Relaxed structures: P63/mcm Ti5Si3(0001) on C2/c YNbO4(22-1)

2 cells of Ti5Si3(0001) on 2 of YNbO4(22-1), with [11-20] along [102]; the film is strained by +2.8% and +0.2% in the plane and −0.5% along its normal. The learned potential PET-MAD placed the film on the substrate, for up to three pairs of terminations. DFT then relaxed up to 6 Å on each side of the interface, with the rest of the substrate held and the rest of the film rigid, and the same atoms of each slab alone.

The strained slab of P63/mcm Ti5Si3(0001) alone (30 Si and 50 Ti atoms), relaxed in r2SCAN+rVV10:
80
Lattice="-0.1691 7.5968 0 -12.9997 0 0 0 0 25.6" pbc="T T F"
Ti -6.085 2.624 7.124
Ti -1.733 2.628 7.123
Ti -12.669 6.422 7.124
Ti -8.318 6.426 7.123
Si -12.941 1.13 8.245
Si -3.908 1.77 8.227
Si -6.526 4.928 8.245
Si -10.493 5.568 8.227
Si -7.862 1.139 8.252
Si -1.447 4.938 8.252
Ti -10.388 0.609 8.525
Ti -12.153 3.608 8.515
Ti -8.813 3.582 8.544
Ti -3.973 4.408 8.525
Ti -5.737 7.406 8.515
Ti -2.398 7.38 8.544
Ti -6.088 2.638 9.588
Ti -1.755 2.613 9.588
Ti -12.672 6.437 9.588
Ti -8.34 6.412 9.588
Si -6.409 0.323 10.937
Si -1.309 0.327 10.939
Ti -3.872 0.775 10.868
Ti -11.986 1.698 10.871
Ti -8.746 1.67 10.877
Si -12.993 4.121 10.937
Si -7.894 4.125 10.939
Ti -10.456 4.573 10.868
Ti -5.571 5.496 10.871
Ti -2.33 5.469 10.877
Si -3.931 3.46 10.951
Si -10.515 7.258 10.951
Ti -6.095 2.637 12.161
Ti -1.75 2.615 12.162
Ti -12.679 6.436 12.161
Ti -8.334 6.414 12.162
Ti -10.393 0.714 13.442
Si -12.946 1.133 13.442
Si -7.846 1.132 13.441
Si -3.914 1.804 13.443
Ti -12.077 3.567 13.442
Ti -8.848 3.565 13.442
Ti -3.978 4.513 13.442
Si -6.53 4.931 13.442
Si -1.43 4.931 13.441
Si -10.498 5.602 13.443
Ti -5.662 7.365 13.442
Ti -2.432 7.363 13.442
Ti -6.094 2.636 14.718
Ti -1.748 2.62 14.717
Ti -12.678 6.434 14.718
Ti -8.333 6.419 14.717
Ti -3.862 0.742 15.941
Ti -11.953 1.72 15.934
Ti -8.758 1.686 15.938
Ti -10.447 4.54 15.941
Ti -5.538 5.519 15.934
Ti -2.343 5.484 15.938
Si -6.422 0.33 15.974
Si -1.285 0.34 15.982
Si -3.932 3.438 15.971
Si -13.006 4.129 15.974
Si -7.869 4.139 15.982
Si -10.516 7.237 15.971
Ti -6.083 2.621 17.402
Ti -1.76 2.634 17.401
Ti -12.667 6.42 17.402
Ti -8.344 6.433 17.401
Ti -10.39 0.753 18.343
Ti -8.903 3.53 18.315
Ti -12.052 3.556 18.347
Ti -3.975 4.551 18.343
Ti -2.488 7.329 18.315
Ti -5.637 7.355 18.347
Si -12.932 1.141 18.396
Si -6.516 4.94 18.396
Si -7.883 1.16 18.451
Si -3.906 1.761 18.457
Si -1.468 4.958 18.451
Si -10.49 5.559 18.457

The interface (28 Nb, 112 O, 30 Si, 50 Ti and 28 Y atoms), relaxed in r2SCAN+rVV10:
248
Lattice="-0.1691 7.5968 0 -12.9997 0 0 0 0 48" pbc="T T F"
O -9.011 3.927 7.125
O -2.511 3.927 7.125
O -10.534 6.428 8.149
O -4.034 6.428 8.149
O -12.837 4.355 8.213
O -6.337 4.355 8.213
O -12.929 0.144 8.36
O -6.429 0.144 8.36
Nb -8.663 4.06 8.806
Nb -2.163 4.06 8.806
Nb -12.213 6.062 8.782
Nb -5.713 6.062 8.782
Y -8.677 0.162 8.989
Y -2.177 0.162 8.989
Y -12.124 2.304 9.011
Y -5.624 2.304 9.011
O -7.874 2.324 9.278
O -1.374 2.324 9.278
O -8.096 5.824 9.547
O -1.596 5.824 9.547
O -10.378 3.668 9.564
O -3.878 3.668 9.564
O -10.646 0.766 10.06
O -4.146 0.766 10.06
O -12.048 5.784 10.621
O -5.548 5.784 10.621
O -12.424 2.643 11.138
O -5.924 2.643 11.138
O -8.194 0.519 11.18
O -1.695 0.519 11.18
O -8.427 3.992 11.51
O -1.927 3.992 11.51
Nb -7.656 2.293 11.759
Nb -1.156 2.293 11.759
Y -10.753 4.196 11.793
Y -4.253 4.196 11.793
Nb -10.507 0.388 11.905
Nb -4.007 0.388 11.905
Y -7.484 6.057 11.871
Y -0.985 6.057 11.871
O -9.865 6.287 12.274
O -3.365 6.287 12.274
O -12.221 0.105 12.529
O -5.721 0.105 12.529
O -9.914 2.112 12.487
O -3.414 2.112 12.487
O -12.666 4.563 13.086
O -6.166 4.563 13.086
O -7.427 2.011 13.562
O -0.927 2.011 13.562
O -10.187 4.435 14.144
O -3.687 4.435 14.144
O -7.877 6.497 14.105
O -1.377 6.497 14.105
O -10.234 0.304 14.359
O -3.734 0.304 14.359
Nb -9.605 6.184 14.695
Nb -3.106 6.184 14.695
Y -12.598 0.489 14.78
Y -6.098 0.489 14.78
Y -9.318 2.39 14.826
Y -2.818 2.39 14.826
Nb -12.479 4.292 14.91
Nb -5.979 4.292 14.91
O -11.682 2.574 15.247
O -5.182 2.574 15.247
O -7.708 3.978 15.501
O -1.208 3.978 15.501
O -11.898 6.04 15.462
O -5.398 6.04 15.462
O -7.989 0.867 16.044
O -1.489 0.867 16.044
O -9.419 5.912 16.52
O -2.919 5.912 16.52
O -12.01 0.739 17.102
O -5.51 0.739 17.102
O -9.7 2.801 17.063
O -3.2 2.801 17.063
O -12.226 4.205 17.317
O -5.726 4.205 17.317
Nb -11.428 2.487 17.654
Nb -4.929 2.487 17.654
Y -8.09 4.389 17.738
Y -1.59 4.389 17.738
Y -11.31 6.29 17.784
Y -4.81 6.29 17.784
Nb -7.802 0.596 17.868
Nb -1.303 0.596 17.868
O -7.174 6.475 18.204
O -0.674 6.475 18.204
O -7.221 2.344 18.42
O -0.721 2.344 18.42
O -9.531 0.281 18.459
O -3.031 0.281 18.459
O -9.981 4.768 19.002
O -3.481 4.768 19.002
O -11.242 2.216 19.478
O -4.742 2.216 19.478
O -11.692 6.702 20.021
O -5.192 6.702 20.021
O -7.502 4.64 20.06
O -1.002 4.64 20.06
O -7.549 0.508 20.275
O -1.049 0.508 20.275
Nb -6.921 6.388 20.611
Nb -0.421 6.388 20.611
Y -9.913 0.693 20.696
Y -3.413 0.693 20.696
Y -6.633 2.594 20.742
Y -0.134 2.594 20.742
Nb -9.794 4.496 20.826
Nb -3.295 4.496 20.826
O -8.997 2.779 21.163
O -2.497 2.779 21.163
O -11.524 4.182 21.417
O -5.024 4.182 21.417
O -9.213 6.244 21.378
O -2.713 6.244 21.378
O -11.804 1.071 21.96
O -5.304 1.071 21.96
O -6.739 6.129 22.439
O -0.224 6.101 22.43
O -9.341 0.93 23.039
O -2.834 0.94 23.002
O -7.048 3.011 22.997
O -0.517 3.006 22.975
O -9.518 4.438 23.242
O -3.034 4.406 23.229
Nb -8.78 2.696 23.582
Nb -2.238 2.68 23.559
Y -5.401 4.617 23.616
Y -11.891 4.624 23.658
Y -2.142 6.484 23.689
Nb -11.586 0.831 23.793
Nb -5.11 0.787 23.783
Y -8.61 6.48 23.769
O -4.479 6.674 24.089
O -11.029 2.612 24.225
O -0.355 0.457 24.266
O -4.535 2.584 24.266
O -10.952 6.702 24.275
O -6.858 0.51 24.389
O -0.816 4.934 24.875
O -7.213 5.005 24.926
O -2.069 2.315 25.386
O -8.669 2.406 25.431
O -11.456 0.918 26.023
O -2.485 6.917 25.986
O -4.803 0.772 26.057
O -11.375 4.786 26.055
O -4.798 4.958 26.12
O -8.915 6.671 26.055
Y -0.647 0.836 26.46
Y -4.054 2.857 26.522
Y -7.239 1.038 26.56
Nb -10.828 6.715 26.553
Y -10.489 2.844 26.741
Nb -6.868 4.766 26.735
Nb -0.523 4.799 26.703
Nb -4.213 6.741 26.687
O -6.256 2.948 26.905
O -12.934 6.53 27.088
O -2.3 4.201 27.212
O -12.869 3.089 27.434
O -6.492 6.715 27.45
O -8.609 4.208 27.596
O -9.7 0.536 27.755
Ti -8.57 6.32 28.135
Ti -1.683 2.775 28.504
O -3.981 6.301 28.591
Si -3.948 1.867 29.449
Si -10.676 5.533 29.384
Ti -5.791 7.258 29.414
Ti -8.894 3.638 29.513
Ti -10.385 0.769 29.571
Ti -12.153 3.426 29.629
Si -0.079 1.065 29.715
Ti -2.553 7.37 29.67
Si -7.833 1.151 29.762
Ti -4.02 4.667 29.811
Si -6.647 4.914 29.883
Si -1.375 4.916 29.926
Ti -6.055 2.632 30.717
Ti -12.632 6.453 30.749
Ti -8.554 6.412 30.794
Ti -1.894 2.615 30.927
Si -6.521 0.347 31.967
Si -7.927 4.153 32.038
Si -1.345 0.328 32.103
Ti -3.954 0.77 32.074
Ti -8.831 1.705 32.148
Si -13.079 4.165 32.07
Ti -10.519 4.567 32.108
Ti -12.057 1.743 32.168
Si -4.032 3.473 32.196
Ti -5.621 5.544 32.196
Ti -2.438 5.511 32.205
Si -10.601 7.288 32.159
Ti -6.187 2.628 33.368
Ti -1.817 2.625 33.398
Ti -12.745 6.439 33.389
Ti -8.396 6.443 33.372
Ti -10.463 0.725 34.665
Si -13.015 1.143 34.665
Si -7.915 1.143 34.663
Si -3.983 1.814 34.665
Ti -12.147 3.577 34.665
Ti -8.917 3.575 34.665
Ti -4.048 4.523 34.665
Si -6.6 4.941 34.665
Si -1.5 4.941 34.663
Si -10.568 5.612 34.665
Ti -5.732 7.376 34.665
Ti -2.502 7.373 34.665
Ti -6.163 2.646 35.933
Ti -1.818 2.631 35.937
Ti -12.748 6.444 35.933
Ti -8.403 6.429 35.937
Si -1.36 0.32 37.175
Si -6.468 0.354 37.171
Ti -3.93 0.764 37.193
Ti -12.049 1.72 37.198
Ti -8.814 1.675 37.204
Si -4.025 3.457 37.175
Si -7.944 4.118 37.175
Si -13.053 4.153 37.171
Ti -10.515 4.562 37.193
Ti -5.633 5.519 37.198
Ti -2.399 5.474 37.204
Si -10.609 7.256 37.175
Ti -1.817 2.636 38.459
Ti -8.402 6.434 38.459
Ti -6.16 2.637 38.623
Ti -12.744 6.436 38.623
Ti -12.137 3.557 39.55
Ti -8.958 3.566 39.528
Ti -5.722 7.356 39.55
Ti -2.542 7.365 39.528
Ti -10.439 0.745 39.553
Ti -4.024 4.544 39.553
Si -0.04 1.156 39.741
Si -6.625 4.955 39.741
Si -7.921 1.119 39.785
Si -3.952 1.813 39.769
Si -1.506 4.917 39.785
Si -10.537 5.612 39.769
Ti -1.807 2.625 40.91
Ti -8.391 6.423 40.91

The strained slab of P63/mcm Ti5Si3(0001) alone (30 Si and 50 Ti atoms), relaxed in r2SCAN+rVV10:
80
Lattice="-0.1691 7.5968 0 -12.9997 0 0 0 0 25.6" pbc="T T F"
Ti -1.842 2.663 6.534
Ti -8.427 6.462 6.534
Si -7.972 1.177 7.63
Si -3.99 1.804 7.638
Si -1.557 4.976 7.63
Si -10.574 5.602 7.638
Si -0.027 1.2 7.668
Si -6.611 4.998 7.668
Ti -10.47 0.689 7.897
Ti -12.239 3.634 7.907
Ti -8.94 3.62 7.92
Ti -4.055 4.487 7.897
Ti -5.824 7.432 7.907
Ti -2.525 7.419 7.92
Ti -6.187 2.673 8.817
Ti -12.771 6.471 8.817
Ti -1.845 2.662 8.983
Ti -8.43 6.46 8.983
Ti -3.963 0.809 10.237
Ti -12.08 1.748 10.24
Ti -8.838 1.707 10.229
Ti -10.548 4.607 10.237
Ti -5.665 5.546 10.24
Ti -2.423 5.505 10.229
Si -6.507 0.388 10.299
Si -1.38 0.359 10.285
Si -4.048 3.485 10.286
Si -13.091 4.186 10.299
Si -7.964 4.157 10.285
Si -10.633 7.283 10.286
Ti -6.192 2.681 11.527
Ti -1.849 2.656 11.517
Ti -12.776 6.479 11.527
Ti -8.433 6.455 11.517
Ti -10.49 0.755 12.8
Si -7.942 1.173 12.799
Si -0.043 1.174 12.8
Si -4.011 1.844 12.801
Ti -12.174 3.608 12.8
Ti -8.944 3.606 12.8
Ti -4.075 4.554 12.8
Si -6.627 4.972 12.8
Si -1.527 4.971 12.799
Si -10.595 5.643 12.801
Ti -5.759 7.406 12.8
Ti -2.529 7.404 12.8
Ti -6.19 2.676 14.069
Ti -1.846 2.662 14.072
Ti -12.775 6.474 14.069
Ti -8.43 6.46 14.072
Si -6.496 0.385 15.307
Si -1.387 0.35 15.31
Ti -3.958 0.794 15.328
Ti -8.842 1.706 15.34
Ti -12.076 1.751 15.333
Si -4.052 3.488 15.311
Si -7.972 4.149 15.31
Si -13.08 4.183 15.307
Ti -10.542 4.593 15.328
Ti -5.661 5.549 15.333
Ti -2.426 5.504 15.34
Si -10.636 7.286 15.311
Ti -1.845 2.666 16.595
Ti -8.429 6.465 16.595
Ti -6.187 2.668 16.758
Ti -12.771 6.466 16.758
Ti -10.466 0.776 17.689
Ti -12.165 3.588 17.685
Ti -8.985 3.597 17.664
Ti -4.051 4.574 17.689
Ti -5.749 7.386 17.685
Ti -2.57 7.395 17.664
Si -7.949 1.149 17.921
Si -0.068 1.187 17.877
Si -3.98 1.844 17.905
Si -1.533 4.947 17.921
Si -6.652 4.985 17.877
Si -10.564 5.642 17.905
Ti -1.834 2.656 19.046
Ti -8.419 6.454 19.046

The interface (28 Nb, 112 O, 30 Si, 50 Ti and 28 Y atoms), relaxed in r2SCAN+rVV10:
248
Lattice="-0.1691 7.5968 0 -12.9997 0 0 0 0 48" pbc="T T F"
O -9.011 3.927 7.173
O -2.511 3.927 7.173
O -10.534 6.428 8.197
O -4.034 6.428 8.197
O -12.837 4.355 8.261
O -6.337 4.355 8.261
O -12.929 0.144 8.408
O -6.429 0.144 8.408
Nb -12.213 6.062 8.83
Nb -5.713 6.062 8.83
Nb -8.663 4.06 8.853
Nb -2.163 4.06 8.853
Y -8.677 0.162 9.036
Y -2.177 0.162 9.036
Y -12.124 2.304 9.059
Y -5.624 2.304 9.059
O -7.874 2.324 9.325
O -1.374 2.324 9.325
O -10.378 3.668 9.612
O -3.878 3.668 9.612
O -8.096 5.824 9.594
O -1.596 5.824 9.594
O -10.646 0.766 10.108
O -4.146 0.766 10.108
O -12.048 5.784 10.669
O -5.548 5.784 10.669
O -8.194 0.519 11.228
O -1.695 0.519 11.228
O -12.424 2.643 11.186
O -5.924 2.643 11.186
O -8.427 3.992 11.558
O -1.927 3.992 11.558
Nb -7.656 2.293 11.807
Nb -1.156 2.293 11.807
Y -10.753 4.196 11.84
Y -4.253 4.196 11.84
Y -7.484 6.057 11.919
Y -0.985 6.057 11.919
Nb -10.507 0.388 11.953
Nb -4.007 0.388 11.953
O -9.865 6.287 12.321
O -3.365 6.287 12.321
O -9.914 2.112 12.535
O -3.414 2.112 12.535
O -12.221 0.105 12.576
O -5.721 0.105 12.576
O -12.666 4.563 13.134
O -6.166 4.563 13.134
O -7.427 2.011 13.61
O -0.927 2.011 13.61
O -10.187 4.435 14.191
O -3.687 4.435 14.191
O -7.877 6.497 14.153
O -1.377 6.497 14.153
O -10.234 0.304 14.407
O -3.734 0.304 14.407
Nb -9.605 6.184 14.743
Nb -3.106 6.184 14.743
Y -12.598 0.489 14.828
Y -6.098 0.489 14.828
Y -9.318 2.39 14.874
Y -2.818 2.39 14.874
Nb -12.479 4.292 14.958
Nb -5.979 4.292 14.958
O -11.682 2.574 15.294
O -5.182 2.574 15.294
O -7.708 3.978 15.549
O -1.208 3.978 15.549
O -11.898 6.04 15.51
O -5.398 6.04 15.51
O -7.989 0.867 16.092
O -1.489 0.867 16.092
O -9.419 5.912 16.567
O -2.919 5.912 16.567
O -12.01 0.739 17.149
O -5.51 0.739 17.149
O -9.7 2.801 17.111
O -3.2 2.801 17.111
O -12.226 4.205 17.365
O -5.726 4.205 17.365
Nb -11.428 2.487 17.701
Nb -4.929 2.487 17.701
Y -8.09 4.389 17.785
Y -1.59 4.389 17.785
Y -11.31 6.29 17.832
Y -4.81 6.29 17.832
Nb -7.802 0.596 17.916
Nb -1.303 0.596 17.916
O -7.174 6.475 18.252
O -0.674 6.475 18.252
O -9.531 0.281 18.507
O -3.031 0.281 18.507
O -7.221 2.344 18.468
O -0.721 2.344 18.468
O -9.981 4.768 19.05
O -3.481 4.768 19.05
O -11.242 2.216 19.525
O -4.742 2.216 19.525
O -7.502 4.64 20.107
O -1.002 4.64 20.107
O -11.692 6.702 20.069
O -5.192 6.702 20.069
O -7.549 0.508 20.323
O -1.049 0.508 20.323
Y -9.913 0.693 20.744
Y -3.413 0.693 20.744
Nb -6.921 6.388 20.659
Nb -0.421 6.388 20.659
Y -6.633 2.594 20.79
Y -0.134 2.594 20.79
Nb -9.794 4.496 20.874
Nb -3.295 4.496 20.874
O -8.997 2.779 21.21
O -2.497 2.779 21.21
O -9.213 6.244 21.426
O -2.713 6.244 21.426
O -11.524 4.182 21.465
O -5.024 4.182 21.465
O -11.804 1.071 22.008
O -5.304 1.071 22.008
O -0.283 6.058 22.489
O -6.738 6.156 22.486
O -2.823 0.909 23.033
O -7.005 2.97 23.014
O -9.299 0.981 23.094
O -0.519 3.018 23.063
O -9.53 4.397 23.291
O -3.017 4.412 23.276
Nb -2.26 2.668 23.591
Y -5.43 4.593 23.632
Nb -8.718 2.708 23.667
Y -11.92 4.601 23.729
Nb -11.544 0.763 23.841
Nb -5.146 0.81 23.816
Y -8.648 6.499 23.779
Y -2.126 6.493 23.767
O -10.948 6.645 23.942
O -4.504 6.676 24.177
O -4.534 2.556 24.281
O -0.301 0.423 24.392
O -6.868 0.498 24.429
O -10.971 2.575 24.377
O -7.323 4.913 24.863
O -0.898 4.966 25.209
O -2.115 2.28 25.4
O -8.496 2.419 25.535
O -4.764 4.736 25.802
O -2.56 7.03 26.022
O -11.3 0.673 26.149
O -4.867 0.797 26.137
O -11.367 4.916 26.052
O -9.063 7.105 26.093
Nb -4.355 6.552 26.372
Y -0.607 0.83 26.563
Y -3.999 2.826 26.559
Y -10.478 2.895 26.585
Y -7.135 0.872 26.667
Nb -7.184 4.688 26.72
O -12.712 2.897 26.86
O -6.44 6.433 26.931
Nb -10.681 6.565 26.899
Nb -0.53 4.569 26.966
O -8.941 4.577 27.105
O -6.279 3.026 27.34
O -12.92 6.463 27.427
O -2.182 3.675 27.62
O -3.974 5.798 28.012
O -10.666 0.138 28.602
Si -10.847 4.711 29.334
Si -4.242 1.232 29.364
Ti -6.025 3.05 29.357
Ti -12.55 6.729 29.398
Ti -2.492 3.066 29.453
Ti -9.349 6.799 29.639
Si -8.146 1.587 29.665
Si -0.37 1.559 29.713
Si -6.975 5.399 29.716
Ti -10.792 1.678 29.807
Ti -4.372 5.559 29.77
Si -1.699 5.455 29.901
Ti -6.229 0.127 30.595
Ti -2.245 0.139 30.619
Ti -8.803 3.869 30.613
Ti -12.859 3.891 30.654
Si -6.865 2.387 31.915
Si -0.462 6.157 31.934
Ti -4.277 2.045 32.01
Si -1.686 2.38 31.963
Ti -10.86 5.746 31.991
Si -8.269 6.16 31.966
Ti -12.375 0.995 32.111
Ti -9.133 0.986 32.082
Si -10.791 3.042 32.107
Ti -5.967 4.813 32.131
Si -4.384 6.877 32.115
Ti -2.743 4.785 32.155
Ti -6.411 0.119 33.275
Ti -2.028 0.093 33.283
Ti -12.974 3.889 33.297
Ti -8.614 3.873 33.281
Si -4.222 0.919 34.581
Si -8.19 1.59 34.581
Si -0.29 1.591 34.58
Ti -10.742 2.009 34.581
Ti -5.872 2.957 34.581
Ti -2.643 2.954 34.581
Si -10.806 4.718 34.581
Si -6.875 5.389 34.58
Si -1.774 5.388 34.581
Ti -4.327 5.807 34.581
Ti -12.457 6.755 34.581
Ti -9.227 6.753 34.581
Ti -6.386 0.102 35.853
Ti -2.042 0.087 35.854
Ti -12.97 3.901 35.853
Ti -8.627 3.885 35.854
Ti -9.152 1.022 37.124
Ti -12.387 1.053 37.118
Ti -4.266 1.968 37.12
Si -6.824 2.4 37.076
Si -1.729 2.401 37.079
Si -10.788 3.068 37.079
Ti -2.736 4.82 37.124
Ti -5.972 4.852 37.118
Ti -10.85 5.767 37.12
Si -8.313 6.199 37.079
Si -0.409 6.198 37.076
Si -4.373 6.866 37.079
Ti -6.388 0.102 38.419
Ti -2.043 0.086 38.42
Ti -12.973 3.9 38.419
Ti -8.628 3.885 38.42
Ti -10.747 2.006 39.488
Ti -2.635 2.945 39.488
Ti -5.862 2.965 39.468
Ti -4.332 5.804 39.488
Ti -9.219 6.743 39.488
Ti -12.447 6.763 39.468
Si -4.225 0.91 39.726
Si -8.178 1.597 39.718
Si -0.295 1.59 39.726
Si -10.81 4.708 39.726
Si -6.879 5.388 39.726
Si -1.762 5.395 39.718
Ti -6.39 0.095 40.876
Ti -2.047 0.082 40.877
Ti -12.975 3.893 40.876
Ti -8.632 3.881 40.877

The strained slab of P63/mcm Ti5Si3(0001) alone (30 Si and 50 Ti atoms), relaxed in r2SCAN+rVV10:
80
Lattice="-0.1691 7.5968 0 -12.9997 0 0 0 0 25.6" pbc="T T F"
Si -4.208 0.897 7.072
Si -8.215 1.465 7.118
Si -0.209 1.452 7.073
Si -10.793 4.695 7.072
Si -6.793 5.25 7.073
Si -1.799 5.263 7.117
Ti -10.726 1.979 7.24
Ti -2.558 2.824 7.247
Ti -4.311 5.778 7.24
Ti -9.143 6.622 7.247
Ti -5.881 2.848 7.272
Ti -12.466 6.646 7.272
Ti -12.94 3.794 8.173
Ti -8.617 3.797 8.175
Ti -6.524 7.592 8.173
Ti -2.203 7.596 8.175
Ti -12.35 0.941 9.626
Ti -9.14 0.918 9.637
Ti -4.246 1.877 9.634
Si -6.836 2.28 9.62
Si -1.675 2.291 9.626
Si -10.763 2.998 9.624
Ti -5.935 4.739 9.626
Ti -2.725 4.717 9.637
Ti -10.83 5.676 9.634
Si -8.259 6.09 9.626
Si -0.421 6.079 9.621
Si -4.348 6.796 9.624
Ti -6.354 0.009 10.879
Ti -12.938 3.807 10.88
Ti -8.6 3.787 10.879
Ti -2.184 7.585 10.879
Si -4.196 0.821 12.16
Si -8.164 1.492 12.159
Si -0.264 1.492 12.158
Ti -10.716 1.91 12.159
Ti -5.846 2.858 12.159
Ti -2.617 2.856 12.159
Si -10.78 4.619 12.16
Si -6.848 5.291 12.158
Si -1.748 5.29 12.159
Ti -4.301 5.708 12.159
Ti -12.431 6.657 12.159
Ti -9.201 6.654 12.159
Ti -6.36 0.004 13.431
Ti -12.944 3.802 13.431
Ti -8.601 3.787 13.433
Ti -2.186 7.585 13.433
Ti -9.126 0.923 14.703
Ti -12.361 0.955 14.696
Ti -4.239 1.87 14.698
Si -6.798 2.301 14.655
Si -1.703 2.303 14.657
Si -10.762 2.97 14.657
Ti -2.71 4.722 14.703
Ti -5.946 4.753 14.696
Ti -10.824 5.668 14.698
Si -8.287 6.101 14.657
Si -0.383 6.1 14.655
Si -4.347 6.768 14.657
Ti -6.362 0.003 15.997
Ti -12.947 3.801 15.997
Ti -8.602 3.786 15.998
Ti -2.187 7.585 15.998
Ti -5.836 2.866 17.046
Ti -12.421 6.665 17.046
Ti -10.721 1.907 17.066
Ti -2.609 2.846 17.067
Ti -4.306 5.706 17.066
Ti -9.193 6.645 17.067
Si -4.199 0.811 17.304
Si -8.152 1.498 17.297
Si -0.269 1.491 17.304
Si -10.784 4.61 17.304
Si -6.853 5.29 17.304
Si -1.736 5.297 17.297
Ti -12.949 3.795 18.455
Ti -8.606 3.782 18.455
Ti -6.533 7.593 18.455
Ti -2.191 7.581 18.455
